Relaxed structures: P-31m SrSb2O6(10-11) on Fd-3m C(110)

1 cell of SrSb2O6(10-11) on 4 of C(110), with [1-210] along [1-10]; the film is strained by +1.1% and −4.8% in the plane and +2.3% along its normal. The learned potential PET-MAD placed the film on the substrate, for up to three pairs of terminations. DFT then relaxed up to 6 Å on each side of the interface, with the rest of the substrate held and the rest of the film rigid, and the same atoms of each slab alone.

The interface (88 C, 8 H, 36 O, 12 Sb and 6 Sr atoms), relaxed in r2SCAN+rVV10:
150
Lattice="-5.0329 0 0 -2.5165 -7.1176 0 0 0 48" pbc="T T F"
H -5.034 -5.921 6.514
H -2.518 -5.921 6.514
H -6.292 -3.867 6.514
H -3.775 -3.867 6.514
H -5.034 -2.362 6.514
H -2.518 -2.362 6.514
H -3.775 -0.309 6.514
H -1.259 -0.309 6.514
C -5.033 -5.32 7.425
C -2.517 -5.32 7.425
C -6.291 -4.468 7.425
C -3.775 -4.468 7.425
C -5.033 -1.761 7.425
C -2.517 -1.761 7.425
C -3.775 -0.909 7.425
C -1.258 -0.909 7.425
C -6.292 -7.115 8.654
C -3.775 -7.115 8.654
C -5.033 -6.232 8.654
C -2.517 -6.232 8.654
C -3.775 -3.556 8.654
C -1.259 -3.556 8.654
C -5.033 -2.673 8.654
C -2.517 -2.673 8.654
C -5.033 -5.339 9.91
C -2.516 -5.339 9.91
C -6.292 -4.449 9.909
C -3.775 -4.449 9.909
C -5.033 -1.78 9.91
C -2.516 -1.78 9.91
C -3.775 -0.89 9.909
C -1.259 -0.89 9.909
C -5.033 -6.228 11.164
C -2.517 -6.228 11.164
C -3.775 -3.559 11.164
C -1.258 -3.559 11.164
C -5.033 -2.669 11.164
C -2.517 -2.669 11.164
C -3.775 0 11.164
C -1.258 0 11.164
C -5.033 -5.338 12.422
C -2.517 -5.338 12.422
C -6.291 -4.449 12.422
C -3.775 -4.449 12.422
C -5.033 -1.779 12.422
C -2.517 -1.779 12.422
C -3.775 -0.89 12.422
C -1.258 -0.89 12.422
C -5.033 -6.228 13.68
C -2.517 -6.228 13.68
C -3.775 -3.559 13.68
C -1.258 -3.559 13.68
C -5.033 -2.669 13.68
C -2.517 -2.669 13.68
C -3.775 0 13.68
C -1.258 0 13.68
C -5.033 -5.338 14.939
C -2.517 -5.338 14.939
C -6.291 -4.449 14.939
C -3.775 -4.449 14.939
C -5.033 -1.779 14.939
C -2.517 -1.779 14.939
C -3.775 -0.89 14.939
C -1.258 -0.89 14.939
C -5.033 -6.228 16.197
C -2.517 -6.228 16.197
C -3.775 -3.559 16.197
C -1.258 -3.559 16.197
C -5.033 -2.669 16.197
C -2.517 -2.669 16.197
C -3.775 0 16.197
C -1.258 0 16.197
C -5.03 -1.778 17.441
C -2.521 -1.774 17.437
C -3.773 -0.891 17.449
C -5.031 -5.334 17.461
C -2.517 -5.339 17.457
C -3.774 -4.451 17.468
C -6.293 -4.442 17.462
C -1.258 -0.894 17.464
C -2.503 -6.251 18.734
C -1.268 -3.522 18.698
C -5.034 -2.667 18.718
C -2.52 -2.646 18.722
C -3.771 -0.005 18.707
C -1.257 -0.008 18.73
C -5.035 -6.267 18.761
C -3.771 -3.526 18.75
C -2.492 -5.296 19.926
C -5.014 -5.224 19.855
C -3.781 -4.551 19.898
C -5.022 -1.739 19.869
C -2.53 -1.702 19.87
C -6.292 -4.388 19.958
C -3.797 -0.942 19.975
C -1.257 -1.022 20.067
O -1.319 -3.669 21.126
O -1.206 -0.287 21.258
Sb -6.808 -6.595 21.663
Sr -4.306 -3.502 22.554
O -3.577 -1.138 22.677
O -5.374 -5.786 22.802
Sb -1.916 -0.345 23.256
O -2.845 -6.345 23.381
O -1.141 -2.128 23.651
O -3.38 -3.343 24.956
O -2.311 -0.417 25.189
Sb -1.782 -2.334 25.516
O -5.905 -4.089 25.8
Sr -6.889 -6.418 26.033
O -5.203 -1.66 26.418
Sb -4.311 -3.404 26.722
O -3.674 -5.237 27.165
O -2.703 -2.405 27.268
O -5.92 -6.374 28.502
O -4.954 -3.542 28.602
Sb -4.313 -5.373 29.047
O -3.4 -7.114 29.377
Sr -1.796 -2.334 29.665
O -2.709 -4.673 29.952
Sb -6.827 -6.415 30.281
O -3.674 -1.13 30.724
O -5.22 -5.416 30.827
O -0.887 -2.267 32.061
O -2.437 -6.553 32.161
Sb -4.313 -1.266 32.606
O -3.4 -3.006 32.935
Sr -4.312 -5.344 33.223
O -2.709 -0.566 33.511
Sb -1.794 -2.307 33.84
O -6.191 -4.14 34.283
O -5.22 -1.308 34.386
O -3.404 -5.277 35.62
O -2.437 -2.445 35.72
Sb -1.797 -4.276 36.165
O -5.917 -6.016 36.494
Sr -4.354 -1.224 36.721
O -5.222 -3.578 37.062
Sb -4.319 -5.324 37.415
O -1.167 -0.032 37.854
O -2.701 -4.337 37.959
O -3.439 -1.215 39.021
O -4.972 -5.473 39.306
Sb -1.862 -0.222 39.723
O -1.002 -2.019 39.95
Sr -1.961 -4.313 40.373
O -2.748 -6.782 40.678
Sb -4.324 -1.458 40.758
O -3.935 -3.162 41.405
O -2.824 -0.381 41.438

The strained slab of P-31m SrSb2O6(10-11) alone (36 O, 12 Sb and 6 Sr atoms), relaxed in r2SCAN+rVV10:
54
Lattice="-5.0329 0 0 -2.5165 -7.1176 0 0 0 33.6" pbc="T T F"
O -0.864 -0.207 6.827
O -2.284 -4.55 6.856
Sb -6.92 -6.246 7.506
O -3.456 -0.912 7.571
Sr -4.259 -3.376 7.877
O -5.211 -5.681 8.308
Sb -1.834 -0.354 8.533
O -1.247 -2.221 8.945
O -2.772 -6.481 9.235
O -3.509 -3.352 10.29
O -2.525 -0.545 10.395
Sb -1.894 -2.369 10.836
O -6.022 -4.11 11.181
Sr -6.888 -6.47 11.53
O -5.33 -1.677 11.754
Sb -4.418 -3.416 12.078
O -3.781 -5.249 12.521
O -2.81 -2.417 12.624
O -6.027 -6.385 13.858
O -5.061 -3.554 13.958
Sb -4.42 -5.384 14.404
O -0.991 -0.007 14.733
Sr -1.903 -2.345 15.021
O -2.816 -4.684 15.308
Sb -6.934 -6.426 15.637
O -3.781 -1.141 16.08
O -5.327 -5.427 16.183
O -0.995 -2.278 17.417
O -2.544 -6.564 17.517
Sb -4.42 -1.277 17.962
O -3.507 -3.017 18.291
Sr -4.419 -5.355 18.579
O -2.816 -0.577 18.867
Sb -1.901 -2.318 19.195
O -6.298 -4.152 19.639
O -5.327 -1.32 19.742
O -3.511 -5.288 20.976
O -2.544 -2.457 21.076
Sb -1.904 -4.287 21.521
O -6.024 -6.028 21.85
Sr -4.462 -1.235 22.077
O -5.329 -3.589 22.418
Sb -4.426 -5.335 22.771
O -1.275 -0.044 23.21
O -2.808 -4.349 23.316
O -3.546 -1.226 24.377
O -5.079 -5.484 24.662
Sb -1.969 -0.233 25.079
O -1.109 -2.03 25.306
Sr -2.068 -4.324 25.729
O -2.855 -6.794 26.034
Sb -4.431 -1.469 26.113
O -4.042 -3.173 26.761
O -2.931 -0.393 26.794
